Relaxed structures from a DFT study of interstitial Si in HfZrO4 (P21)

They can include metastable forms and reference structures, such as a clean host or a free molecule. Learned potentials proposed many of the starting structures, and made any amorphous part.

A periodic cell (Hf16O64SiZr16, charge -3, net moment 1 μB), relaxed in HSE06:
97
Lattice="-0.0046 0 10.5321 10.0993 0 5.2652 -0.0023 10.1551 5.266" pbc="T T T"
O 2.186 0.658 1.969
Zr 1.082 2.465 2.546
Zr 3.858 0.003 2.853
O 2.863 3.206 3.365
O 5.233 1.284 3.871
O 0.206 6.362 3.918
O 0.423 1.121 4.038
O 0.278 3.822 4.127
O 2.934 0.606 4.641
O 7.943 0.608 4.625
O 2.885 5.787 4.609
Hf 3.832 2.522 5.07
Hf 1.194 5.058 5.473
O 6.951 2.947 5.62
O 2.118 3.158 5.985
O 2.183 8.274 6.01
O 9.999 1.159 6.434
O 4.8 1.218 6.495
O 4.922 6.364 6.525
O 4.612 3.781 6.57
O 2.194 5.754 7.245
O 7.069 0.348 7.303
O 2.167 0.643 7.261
O 6.743 4.516 7.576
Zr 6.064 2.518 7.658
Zr 6.234 7.717 7.693
Zr 1.182 2.496 7.786
Zr 1.146 7.579 7.809
Si 8.471 2.709 8.001
Zr 8.778 5.24 8.03
Zr 3.928 5.074 8.083
Zr 8.94 0.014 8.154
O 2.843 3.238 8.649
O 2.869 8.293 8.636
O 7.905 8.368 8.674
O 0.153 1.226 9.137
O 0.167 6.278 9.138
O 5.265 6.378 9.125
O 5.183 1.293 9.16
O 5.236 8.896 9.335
O 0.186 3.749 9.357
O 5.12 3.804 9.406
O 0.152 8.801 9.399
O 2.881 5.783 9.849
O 7.894 5.837 9.81
O 2.852 0.714 9.86
O 7.971 0.712 9.91
Hf 3.817 2.534 10.422
Hf 3.901 7.594 10.376
Hf 8.941 7.615 10.399
Hf 9.034 2.495 10.459
Hf 6.215 0.106 10.706
Hf 1.208 5.022 10.695
Hf 6.227 5.055 10.693
Hf 1.192 10.046 10.768
Hf 6.222 10.118 10.753
O 7.267 3.266 11.184
O 7.195 8.229 11.223
O 2.13 3.23 11.298
O 2.21 8.255 11.279
O 4.868 6.316 11.742
O 9.921 1.189 11.819
O 4.835 1.303 11.792
O 9.904 6.309 11.77
O 4.822 8.839 11.949
O 4.872 3.806 11.964
O 9.949 3.781 11.995
O 9.899 8.835 11.999
O 7.196 0.766 12.518
O 2.205 5.732 12.498
O 7.209 5.735 12.469
Zr 6.22 2.565 13.045
Zr 1.205 7.546 13.039
Zr 6.246 7.622 13.016
Zr 8.915 5.031 13.348
Zr 3.903 5.071 13.369
Zr 3.883 10.129 13.36
O 7.992 3.156 13.8
O 2.88 8.313 13.925
O 7.919 8.182 13.961
O 5.21 6.397 14.386
O 5.209 3.856 14.568
O 0.187 8.867 14.627
O 5.235 8.917 14.62
O 7.917 5.597 15.094
Hf 8.859 2.441 15.64
Hf 3.9 7.594 15.651
Hf 8.776 7.475 15.774
Hf 1.207 10.076 15.988
Hf 6.282 4.939 16.146
O 7.242 8.622 16.517
O 10.06 6.293 16.992
O 9.774 3.77 17.188
O 4.837 8.917 17.211
O 7.62 6.472 17.341
O 9.921 8.799 17.295
Zr 8.897 10.121 18.613

A periodic cell (Hf16O64SiZr16, charge +3, net moment 1 μB), relaxed in HSE06:
97
Lattice="-0.0046 0 10.5321 10.0993 0 5.2652 -0.0023 10.1551 5.266" pbc="T T T"
O 2.438 1.082 1.949
Zr 0.978 2.552 2.557
O 2.859 3.255 3.206
O 0.162 1.243 3.869
O 0.171 6.327 3.885
O 0.177 3.804 4.069
O 2.822 0.639 4.568
O 2.857 5.829 4.604
Hf 3.847 2.473 5.098
Hf 1.186 5.064 5.466
O 2.155 3.26 5.884
O 7.333 3.374 6.011
O 5.03 1.24 6.197
O 2.38 8.649 6.289
O 10.001 1.266 6.488
O 4.881 6.395 6.541
O 4.867 3.8 6.728
O 7.367 0.738 7.118
O 2.122 0.79 7.137
O 2.209 5.892 7.151
O 7.265 5.886 7.211
Zr 6.308 2.529 7.63
Zr 1.099 2.527 7.678
Zr 1.128 7.566 7.782
Zr 6.277 7.668 7.752
Zr 8.908 5.086 8.062
Zr 3.912 5.183 8.071
Zr 3.659 9.819 8.063
O 2.687 3.505 8.498
O 7.954 3.254 8.6
O 7.883 8.426 8.742
O 2.822 8.172 8.787
O 5.346 1.145 8.922
O 0.1 1.246 9.107
O 0.231 6.308 9.184
O 5.29 6.421 9.194
O 5.26 3.818 9.268
O 5.186 9.015 9.346
O 0.214 3.781 9.378
O 0.201 8.847 9.372
O 2.774 0.604 9.719
Hf 3.827 2.364 9.697
O 7.901 0.744 9.817
O 7.909 5.783 9.847
O 2.934 5.808 9.886
Hf 8.881 2.537 10.37
Hf 8.964 7.562 10.39
Hf 3.926 7.595 10.48
Hf 6.198 0.036 10.647
Hf 1.258 5.066 10.691
Hf 6.234 5.054 10.708
Hf 6.384 9.989 10.766
Hf 1.165 10.128 10.754
O 2.552 3.139 11.269
O 7.203 3.265 11.269
O 7.334 8.286 11.345
O 4.73 1.474 11.385
O 2.295 8.424 11.399
O 9.829 1.252 11.74
O 4.881 6.279 11.825
O 9.922 6.345 11.796
O 9.89 3.815 11.949
O 4.983 8.811 11.984
O 9.963 8.875 11.961
O 4.827 3.722 12.222
O 7.14 0.736 12.432
Si 3.675 2.396 12.435
O 7.226 5.748 12.484
O 2.201 5.776 12.471
Zr 1.195 7.576 13.031
Zr 6.416 2.535 13.064
Zr 6.28 7.561 13.095
Zr 3.802 10.067 13.234
Zr 8.933 5.108 13.388
Zr 3.9 5.197 13.429
Zr 8.918 10.096 13.384
O 4.64 1.582 13.74
O 7.987 3.336 13.929
O 7.949 8.33 13.933
O 2.835 8.258 14.004
O 5.252 6.363 14.489
O 0.191 8.874 14.638
O 5.224 8.85 14.642
O 5.226 3.796 14.72
O 7.705 0.924 14.951
O 7.896 5.854 15.105
Hf 8.946 2.546 15.638
Hf 8.927 7.594 15.704
Hf 3.879 7.661 15.698
Hf 1.146 10.132 15.942
Hf 6.213 5.089 16.012
O 7.294 8.425 16.566
O 9.963 6.319 17.019
O 9.996 3.81 17.2
O 4.939 8.947 17.237
O 9.932 8.856 17.276
Zr 8.877 10.147 18.573

A periodic cell (Hf16O64SiZr16, charge +3, net moment 1 μB), relaxed in DD-RSH-CAM:
97
Lattice="-0.0046 0 10.5321 10.0993 0 5.2652 -0.0023 10.1551 5.266" pbc="T T T"
O 2.473 1.135 1.88
Zr 0.983 2.534 2.573
O 2.859 3.261 3.191
O 0.097 1.241 3.858
O 0.159 6.321 3.88
O 0.162 3.794 4.083
O 2.765 0.676 4.523
O 2.856 5.83 4.586
Hf 3.842 2.467 5.063
Hf 1.201 5.064 5.485
O 2.16 3.275 5.879
O 5.109 1.262 6.031
O 7.368 3.398 6.035
O 2.39 8.629 6.22
O 10.026 1.276 6.476
O 4.91 6.382 6.55
O 4.899 3.801 6.747
O 7.374 0.735 7.096
O 2.224 0.861 7.093
O 2.241 5.892 7.141
O 7.304 5.943 7.198
Zr 6.3 2.493 7.61
Zr 1.092 2.527 7.672
Zr 1.152 7.632 7.807
Zr 6.256 7.675 7.798
Zr 8.891 5.072 8.073
Zr 3.903 5.174 8.064
Zr 3.512 9.756 8.086
O 2.721 3.443 8.442
O 7.92 3.284 8.615
O 5.043 1.196 8.654
O 2.889 7.99 8.805
O 7.839 8.485 8.798
O 0.069 1.247 9.075
O 0.234 6.319 9.204
O 5.304 6.385 9.197
O 5.259 3.793 9.313
O 0.237 3.777 9.383
O 0.147 8.842 9.441
O 5.146 8.969 9.386
O 2.703 0.684 9.61
Hf 3.806 2.408 9.748
O 7.773 0.818 9.762
O 7.911 5.792 9.843
O 2.961 5.723 9.906
Hf 8.857 2.533 10.364
Hf 8.97 7.561 10.418
Hf 3.942 7.536 10.494
Hf 6.26 5.039 10.714
Hf 1.257 5.068 10.7
Hf 6.399 9.965 10.714
Hf 1.162 10.128 10.746
O 4.772 1.487 11.335
O 2.601 3.179 11.276
O 7.23 3.289 11.316
O 7.331 8.27 11.37
O 2.37 8.513 11.471
O 9.858 1.244 11.715
O 4.921 6.253 11.835
O 9.949 6.356 11.799
O 9.91 8.887 11.947
O 9.902 3.816 11.967
O 4.996 8.798 12.022
O 4.85 3.702 12.251
O 7.173 0.76 12.426
Si 3.7 2.381 12.456
O 2.236 5.834 12.453
O 7.272 5.778 12.483
Zr 6.434 2.529 13.091
Zr 1.165 7.547 13.053
Zr 6.313 7.544 13.105
Zr 3.692 9.892 13.181
Zr 8.967 5.124 13.387
Zr 3.911 5.192 13.427
Zr 8.903 10.083 13.374
O 4.625 1.571 13.692
O 7.984 3.379 13.956
O 2.821 8.251 14.025
O 7.917 8.366 13.981
O 5.251 6.369 14.486
O 5.219 3.809 14.729
O 0.189 8.873 14.654
O 5.181 8.889 14.667
O 7.698 0.959 14.934
O 7.888 5.876 15.094
Hf 8.954 2.545 15.631
Hf 3.9 7.633 15.732
Hf 8.908 7.575 15.732
Hf 6.23 5.074 16.023
Hf 1.163 10.13 15.958
Hf 6.191 10.148 15.971
O 7.305 8.47 16.616
O 9.984 6.323 17.03
O 10.031 3.814 17.224
O 9.959 8.849 17.311
O 4.926 8.927 17.276
Zr 8.875 10.135 18.579

A periodic cell (Hf16O64SiZr16, charge +1, net moment 1 μB), relaxed in DD-RSH-CAM:
97
Lattice="-0.0046 0 10.5321 10.0993 0 5.2652 -0.0023 10.1551 5.266" pbc="T T T"
O 2.025 0.46 1.964
Zr 1 2.389 2.571
Zr 3.856 0.08 2.827
O 2.724 3.671 3.342
O 0.183 6.312 3.815
O 0.091 1.189 3.939
O 5.409 1.197 3.946
O 0.11 3.783 4.133
O 7.969 0.737 4.555
O 2.826 0.812 4.553
O 2.865 5.93 4.591
Hf 3.931 2.511 5.107
Hf 1.202 5.056 5.428
O 2.175 8.318 5.949
O 2.233 3.291 5.955
O 7.305 3.306 5.989
O 4.879 1.259 6.431
O 9.868 1.248 6.486
O 4.887 6.368 6.493
O 4.916 3.808 6.703
O 2.177 0.741 7.162
O 7.244 0.719 7.164
O 2.197 5.812 7.189
O 7.266 5.831 7.193
Zr 1.162 2.52 7.7
Zr 6.287 2.527 7.688
Zr 1.21 7.64 7.72
Zr 6.232 7.638 7.762
Zr 3.882 5.102 8.041
Zr 8.935 5.043 8.053
O 2.841 3.287 8.584
O 7.92 3.271 8.619
O 2.86 8.339 8.643
O 7.913 8.368 8.634
O 5.211 1.237 8.972
O 0.197 1.274 9.114
O 0.204 6.34 9.124
O 5.233 6.342 9.116
O 0.231 3.802 9.349
O 5.266 3.807 9.323
O 0.17 8.858 9.335
O 5.212 8.87 9.336
O 2.853 0.66 9.742
O 7.841 0.773 9.793
O 2.874 5.784 9.817
O 7.9 5.816 9.811
Hf 3.926 2.412 10.048
Hf 3.866 7.601 10.345
Hf 8.858 2.524 10.403
Hf 8.954 7.593 10.358
Hf 1.144 5.146 10.675
Hf 6.273 5.095 10.685
Hf 1.163 10.139 10.709
Hf 6.271 10.122 10.687
O 7.173 3.305 11.285
O 7.285 8.322 11.251
O 2.233 8.411 11.266
O 2.453 2.978 11.423
O 4.893 1.305 11.606
O 9.939 6.322 11.724
O 9.904 1.272 11.752
O 4.911 6.344 11.751
O 4.92 8.861 11.935
O 9.897 8.853 11.933
O 9.927 3.797 11.976
O 4.684 3.772 12.121
O 2.216 5.896 12.376
O 7.245 0.747 12.45
O 7.252 5.805 12.454
Si 3.488 2.719 12.754
Zr 1.181 7.626 12.998
Zr 6.285 7.633 12.986
Zr 6.276 2.49 13.084
Zr 3.848 10.076 13.239
Zr 8.937 5.083 13.333
Zr 8.895 10.111 13.326
Zr 3.875 5.385 13.418
O 2.926 8.27 13.843
O 7.941 3.276 13.895
O 7.917 8.352 13.906
O 5.301 6.434 14.446
O 5.213 3.856 14.626
O 0.194 8.864 14.578
O 5.228 8.923 14.591
O 7.931 5.816 15.086
Hf 8.958 2.528 15.624
Hf 8.915 7.614 15.643
Hf 3.902 7.686 15.69
Hf 6.253 5.09 15.995
Hf 1.171 10.119 15.977
Hf 6.241 10.124 15.956
O 7.248 8.368 16.531
O 9.936 6.37 16.987
O 10.032 3.835 17.186
O 4.873 8.922 17.239
O 9.931 8.889 17.218
Zr 8.923 10.152 18.614

A periodic cell (Hf16O64SiZr16, charge -1, net moment 1 μB), relaxed in DD-RSH-CAM:
97
Lattice="-0.0046 0 10.5321 10.0993 0 5.2652 -0.0023 10.1551 5.266" pbc="T T T"
O 2.275 1.044 1.965
Zr 1.175 2.787 2.417
O 2.837 3.362 3.411
O 0.421 1.25 3.778
O 0.141 6.335 3.817
O 5.277 1.274 3.885
O 0.149 3.802 4.06
O 7.903 0.727 4.538
O 2.845 5.842 4.55
O 3.069 0.766 4.793
Hf 3.907 2.564 5.147
Hf 1.197 5.035 5.439
Hf 6.213 0.019 5.45
O 2.163 8.306 5.901
O 2.197 3.26 5.999
O 7.243 3.307 5.98
O 9.94 1.366 6.421
O 4.892 1.315 6.539
O 4.88 6.356 6.466
O 4.891 3.836 6.717
O 7.223 0.787 7.121
O 2.194 5.733 7.162
O 7.23 5.846 7.168
O 2.188 0.715 7.272
Zr 1.178 2.531 7.75
Zr 6.227 2.534 7.745
Zr 1.194 7.581 7.654
Zr 6.193 7.624 7.731
Zr 3.859 5.08 8.096
Zr 8.864 5.096 8.062
Zr 3.831 10.014 8.23
Si 1.301 10.147 8.184
O 3.075 7.974 8.544
O 2.869 3.241 8.621
O 7.921 3.271 8.607
O 7.895 8.343 8.594
O 0.131 1.27 9.073
O 5.223 1.259 9.139
O 0.175 6.349 9.103
O 5.28 6.301 9.14
O 0.172 3.81 9.325
O 5.212 3.777 9.366
O 0.121 8.898 9.355
O 5.235 8.868 9.361
O 7.938 0.759 9.782
O 7.882 5.76 9.815
O 2.816 0.712 9.889
O 2.891 5.732 9.866
Hf 8.866 7.577 10.314
Hf 3.845 2.499 10.398
Hf 8.89 2.516 10.376
Hf 3.894 7.537 10.37
Hf 6.233 0.014 10.714
Hf 6.215 5.037 10.714
Hf 1.144 5.125 10.664
Hf 1.305 10.107 10.802
O 7.261 3.269 11.245
O 2.192 3.37 11.242
O 2.213 8.299 11.229
O 7.158 8.323 11.22
O 4.909 1.284 11.729
O 9.957 1.264 11.686
O 9.937 6.293 11.701
O 4.867 6.317 11.759
O 9.685 8.758 11.754
O 4.874 3.794 11.988
O 9.92 3.782 11.958
O 4.858 8.905 11.977
O 7.269 0.753 12.423
O 7.237 5.805 12.441
O 2.148 5.785 12.467
Zr 6.205 2.507 13.019
Zr 1.179 7.599 13.026
Zr 6.21 7.609 12.982
Zr 8.856 10.053 13.24
Zr 3.86 5.088 13.349
Zr 8.917 5.074 13.31
Zr 3.876 10.151 13.376
O 7.898 3.282 13.862
O 2.887 8.331 13.86
O 7.881 8.29 13.875
O 5.216 6.354 14.383
O 5.231 3.828 14.603
O 0.177 8.88 14.555
O 5.232 8.893 14.612
O 7.906 5.813 15.082
Hf 8.89 2.531 15.6
Hf 3.879 7.614 15.63
Hf 8.898 7.611 15.632
Hf 6.231 5.078 15.965
Hf 1.084 10.074 16.003
O 7.253 8.383 16.525
O 9.917 6.393 16.988
O 9.878 3.903 17.179
O 4.873 8.899 17.222
O 9.963 8.888 17.24
Zr 8.923 10.147 18.572

A periodic cell (Hf16O64SiZr16, charge -3, net moment 1 μB), relaxed in DD-RSH-CAM:
97
Lattice="-0.0046 0 10.5321 10.0993 0 5.2652 -0.0023 10.1551 5.266" pbc="T T T"
O 2.211 0.684 1.955
Zr 1.091 2.455 2.55
O 2.848 3.229 3.38
O 5.219 1.281 3.847
O 0.191 6.356 3.895
O 0.419 1.099 4.019
O 0.268 3.806 4.151
O 2.924 0.624 4.628
O 7.928 0.622 4.608
O 2.865 5.803 4.593
Hf 3.829 2.515 5.077
Hf 1.201 5.04 5.473
O 6.956 2.955 5.622
O 2.127 3.173 5.998
O 2.202 8.293 6.028
O 10.019 1.155 6.423
O 4.819 1.204 6.474
O 4.937 6.354 6.508
O 4.615 3.771 6.583
O 2.19 0.67 7.25
O 2.209 5.775 7.233
O 7.091 0.366 7.288
Zr 6.058 2.508 7.646
O 6.733 4.511 7.571
Zr 6.238 7.708 7.704
Zr 1.187 2.486 7.791
Zr 1.15 7.566 7.815
Si 8.483 2.712 8.005
Zr 8.773 5.241 8.019
Zr 3.917 5.061 8.079
Zr 3.853 10.147 8.119
Zr 8.938 0 8.158
O 2.819 3.264 8.666
O 2.846 8.318 8.652
O 7.89 8.387 8.683
O 0.139 1.224 9.12
O 5.171 1.282 9.143
O 0.15 6.266 9.118
O 5.242 6.372 9.101
O 0.167 3.744 9.378
O 5.105 3.807 9.414
O 0.135 8.786 9.422
O 5.216 8.889 9.355
O 2.835 0.733 9.845
O 2.86 5.803 9.832
O 7.874 5.852 9.787
O 7.965 0.71 9.904
Hf 3.817 2.521 10.419
Hf 3.895 7.583 10.379
Hf 8.939 7.601 10.401
Hf 9.03 2.483 10.467
Hf 6.221 0.088 10.705
Hf 1.209 5.013 10.692
Hf 6.23 5.042 10.688
Hf 1.197 10.043 10.765
Hf 6.232 10.101 10.756
O 7.284 3.283 11.192
O 7.211 8.239 11.236
O 2.154 3.251 11.311
O 2.229 8.276 11.297
O 4.885 6.306 11.718
O 9.937 1.183 11.806
O 4.856 1.296 11.77
O 9.919 6.301 11.751
O 4.889 3.799 11.982
O 9.957 3.77 12.015
O 4.839 8.823 11.974
O 9.916 8.824 12.023
O 7.221 0.794 12.501
O 2.222 5.761 12.483
O 7.228 5.757 12.454
Zr 6.224 2.553 13.049
Zr 1.211 7.54 13.041
Zr 6.25 7.605 13.016
Zr 8.907 5.018 13.346
Zr 3.895 5.057 13.362
Zr 3.882 10.122 13.354
O 7.973 3.182 13.812
O 2.857 8.342 13.943
O 7.899 8.206 13.973
O 5.183 6.396 14.354
O 5.191 3.857 14.582
O 5.216 8.912 14.643
O 0.166 8.866 14.653
O 7.895 5.625 15.081
Hf 8.855 2.427 15.645
Hf 3.894 7.581 15.652
Hf 8.773 7.472 15.771
Hf 1.215 10.066 15.99
Hf 6.282 4.921 16.143
O 7.263 8.627 16.54
O 10.067 6.296 16.974
O 9.802 3.769 17.207
O 4.853 8.907 17.236
O 7.624 6.477 17.346
O 9.94 8.797 17.319
Zr 8.895 10.116 18.608

A periodic cell (Hf16O64SiZr16, charge -4), relaxed in DD-RSH-CAM:
97
Lattice="-0.0046 0 10.5321 10.0993 0 5.2652 -0.0023 10.1551 5.266" pbc="T T T"
O 2.206 0.699 1.954
Zr 1.03 2.512 2.518
O 2.82 3.252 3.382
O 5.208 1.283 3.855
O 0.198 6.348 3.868
O 0.406 1.131 4.026
O 0.223 3.819 4.142
O 2.914 0.63 4.627
O 2.863 5.802 4.59
O 7.944 0.644 4.653
Hf 3.811 2.521 5.062
Hf 1.19 5.04 5.455
O 6.937 2.95 5.619
O 2.108 3.173 5.99
O 2.202 8.297 6.023
O 10.027 1.183 6.435
O 4.806 1.199 6.474
O 4.942 6.353 6.496
O 4.593 3.776 6.564
O 2.21 5.777 7.223
O 7.052 0.289 7.308
O 2.188 0.672 7.256
O 6.705 4.501 7.572
Zr 6.012 2.503 7.668
Zr 6.26 7.689 7.707
Zr 1.179 2.504 7.795
Zr 1.145 7.582 7.8
Zr 8.799 5.122 7.996
Si 8.382 2.623 8.061
Zr 3.925 5.075 8.072
Zr 3.839 10.153 8.114
O 2.842 3.253 8.646
O 2.843 8.324 8.643
O 7.889 8.411 8.686
O 0.153 6.273 9.095
O 5.267 6.372 9.093
O 0.161 1.239 9.161
O 5.18 1.263 9.154
O 0.194 3.756 9.324
O 5.105 3.802 9.415
O 0.141 8.792 9.425
O 5.213 8.892 9.359
O 2.906 5.819 9.803
O 7.892 5.827 9.776
O 2.846 0.722 9.851
O 8.002 0.588 10.012
Hf 3.825 2.515 10.427
Hf 3.897 7.588 10.373
Hf 8.938 7.584 10.375
Hf 8.992 2.451 10.488
Hf 6.207 0.061 10.728
Hf 1.214 5.045 10.658
Hf 6.244 5.037 10.678
Hf 1.182 10.063 10.764
Hf 6.238 10.097 10.756
O 7.265 3.255 11.219
O 7.207 8.211 11.216
O 2.213 3.273 11.296
O 2.232 8.305 11.287
O 4.903 6.304 11.697
O 9.926 6.31 11.736
O 0.011 6.373 11.668
O 9.942 1.197 11.846
O 4.857 1.292 11.785
O 4.903 3.798 11.989
O 9.944 3.78 11.998
O 4.832 8.815 11.973
O 9.911 8.84 12.022
O 7.234 5.745 12.449
O 7.211 0.769 12.54
O 2.249 5.802 12.458
Zr 1.194 7.554 13.024
Zr 6.25 7.604 13.005
Zr 6.229 2.552 13.069
Zr 8.914 5.014 13.342
Zr 3.886 5.052 13.344
Zr 3.872 10.109 13.357
Zr 8.903 10.148 13.463
O 7.981 3.181 13.832
O 2.854 8.339 13.938
O 7.898 8.172 13.974
O 5.172 6.395 14.329
O 5.185 3.856 14.579
O 5.211 8.902 14.646
O 0.168 8.869 14.655
O 7.905 5.604 15.093
Hf 3.89 7.575 15.646
Hf 8.87 2.478 15.722
Hf 8.767 7.47 15.782
Hf 1.21 10.084 16
Hf 6.282 4.908 16.151
O 7.209 8.562 16.533
O 10.007 3.922 17.083
O 4.846 8.902 17.248
O 9.921 8.835 17.325
O 7.662 6.448 17.374
Zr 8.909 10.148 18.649

A periodic cell (Hf16O64SiZr16, charge +3, net moment 1 μB), relaxed in DD-RSH-CAM:
97
Lattice="-0.0046 0 10.5321 10.0993 0 5.2652 -0.0023 10.1551 5.266" pbc="T T T"
O 2.468 1.1 1.949
Zr 0.989 2.53 2.566
O 2.862 3.254 3.199
O 0.14 1.228 3.85
O 0.154 6.313 3.865
O 0.172 3.788 4.08
O 2.806 0.657 4.552
O 2.84 5.834 4.584
Hf 3.846 2.462 5.091
Hf 1.189 5.051 5.466
O 2.176 3.274 5.896
O 7.357 3.392 6.031
O 5.047 1.242 6.18
O 2.389 8.657 6.302
O 10.032 1.262 6.466
O 4.896 6.386 6.53
O 4.892 3.799 6.75
O 2.131 0.8 7.121
O 7.393 0.764 7.096
O 2.234 5.914 7.135
O 7.294 5.917 7.191
Zr 6.315 2.52 7.629
Zr 1.105 2.511 7.678
Zr 1.13 7.552 7.79
Zr 6.283 7.661 7.752
Zr 8.907 5.073 8.053
Zr 3.913 5.171 8.064
Zr 3.656 9.816 8.063
O 2.677 3.508 8.507
O 7.934 3.277 8.615
O 2.789 8.202 8.81
O 7.851 8.452 8.762
O 5.333 1.146 8.911
O 0.073 1.235 9.079
O 0.216 6.295 9.162
O 5.274 6.42 9.173
O 5.246 3.821 9.289
O 0.201 3.769 9.394
O 0.175 8.835 9.392
O 5.161 9.013 9.365
O 2.75 0.627 9.706
Hf 3.825 2.361 9.7
O 7.88 0.764 9.796
O 7.893 5.801 9.827
O 2.916 5.825 9.863
Hf 8.875 2.522 10.37
Hf 8.951 7.549 10.393
Hf 3.919 7.586 10.482
Hf 6.194 0.032 10.642
Hf 6.244 5.049 10.704
Hf 1.263 5.052 10.685
Hf 6.385 9.982 10.762
Hf 1.173 10.113 10.756
O 2.591 3.147 11.276
O 7.223 3.287 11.291
O 4.735 1.484 11.384
O 7.353 8.307 11.369
O 2.309 8.434 11.422
O 9.844 1.243 11.72
O 4.895 6.267 11.811
O 9.938 6.336 11.778
O 9.907 3.805 11.965
O 4.995 8.802 11.997
O 9.977 8.865 11.987
O 4.845 3.712 12.251
O 7.159 0.757 12.408
Si 3.688 2.397 12.442
O 2.22 5.794 12.456
O 7.252 5.779 12.467
Zr 1.198 7.56 13.037
Zr 6.428 2.524 13.07
Zr 6.281 7.553 13.098
Zr 3.789 10.057 13.238
Zr 8.933 5.096 13.38
Zr 3.9 5.189 13.421
Zr 8.908 10.077 13.382
O 4.643 1.582 13.726
O 7.967 3.36 13.95
O 2.799 8.282 14.033
O 7.915 8.358 13.958
O 5.237 6.361 14.472
O 5.209 3.803 14.739
O 5.197 8.846 14.661
O 0.164 8.863 14.655
O 7.684 0.94 14.932
O 7.88 5.871 15.084
Hf 8.944 2.528 15.637
Hf 3.867 7.648 15.703
Hf 8.914 7.581 15.71
Hf 1.148 10.11 15.931
Hf 6.219 5.08 16.008
O 7.307 8.449 16.583
O 9.982 6.307 16.997
O 10.02 3.802 17.223
O 9.944 8.842 17.295
O 4.949 8.941 17.255
Zr 8.867 10.131 18.56

A periodic cell (Hf16O64SiZr16, charge +4), relaxed in HSE06:
97
Lattice="-0.0046 0 10.5321 10.0993 0 5.2652 -0.0023 10.1551 5.266" pbc="T T T"
O 2.45 1.074 1.923
Zr 0.978 2.541 2.566
O 2.862 3.248 3.21
O 0.116 1.24 3.868
O 0.157 6.322 3.89
O 0.17 3.796 4.081
O 2.775 0.672 4.527
O 2.841 5.849 4.598
Hf 3.844 2.473 5.082
Hf 1.188 5.058 5.467
O 2.168 3.29 5.877
O 7.355 3.386 6.01
O 5.068 1.241 6.068
O 2.406 8.676 6.294
O 10.014 1.265 6.468
O 4.889 6.375 6.539
O 4.884 3.79 6.727
O 7.352 0.727 7.108
O 2.221 0.858 7.097
O 2.212 5.889 7.151
O 7.27 5.894 7.195
Zr 6.303 2.503 7.613
Zr 1.092 2.537 7.676
Zr 1.127 7.562 7.787
Zr 6.288 7.646 7.778
Zr 8.894 5.07 8.071
Zr 3.916 5.164 8.062
Zr 3.645 9.797 8.081
O 2.741 3.435 8.465
O 7.94 3.265 8.612
O 5.072 1.194 8.704
O 2.797 8.162 8.832
O 7.876 8.443 8.774
O 0.086 1.247 9.093
O 0.225 6.316 9.196
O 5.276 6.406 9.2
O 5.26 3.807 9.309
O 0.243 3.782 9.383
O 0.199 8.857 9.405
O 5.165 8.989 9.38
O 2.711 0.691 9.623
O 7.793 0.805 9.778
Hf 3.819 2.409 9.765
O 7.892 5.812 9.843
O 2.916 5.792 9.883
Hf 8.868 2.535 10.364
Hf 8.968 7.564 10.402
Hf 3.929 7.562 10.482
Hf 1.238 5.08 10.703
Hf 6.25 5.052 10.714
Hf 6.404 9.981 10.742
Hf 1.171 10.134 10.755
O 2.567 3.144 11.277
O 7.224 3.288 11.289
O 4.751 1.455 11.352
O 7.36 8.291 11.368
O 2.383 8.518 11.486
O 9.856 1.244 11.717
O 4.889 6.265 11.82
O 9.928 6.347 11.792
O 9.892 3.816 11.946
O 5.002 8.791 12.005
O 9.977 8.881 11.969
O 4.831 3.703 12.217
O 7.148 0.741 12.428
Si 3.684 2.375 12.459
O 7.231 5.749 12.482
O 2.213 5.802 12.454
Zr 1.168 7.548 13.046
Zr 6.433 2.541 13.075
Zr 6.312 7.542 13.105
Zr 3.711 9.902 13.18
Zr 8.941 5.107 13.39
Zr 3.906 5.191 13.434
Zr 8.904 10.09 13.376
O 4.64 1.573 13.722
O 8.004 3.344 13.947
O 2.825 8.254 14.048
O 7.951 8.343 13.967
O 5.244 6.373 14.499
O 5.224 3.802 14.72
O 0.2 8.871 14.657
O 5.196 8.878 14.669
O 7.71 0.936 14.952
O 7.882 5.88 15.101
Hf 8.957 2.547 15.634
Hf 3.897 7.638 15.732
Hf 8.927 7.596 15.711
Hf 1.159 10.141 15.938
Hf 6.224 5.075 16.011
Hf 6.202 10.153 15.951
O 7.317 8.458 16.587
O 9.968 6.327 17.015
O 10.014 3.812 17.201
O 4.952 8.923 17.266
O 9.963 8.852 17.285
Zr 8.876 10.142 18.575
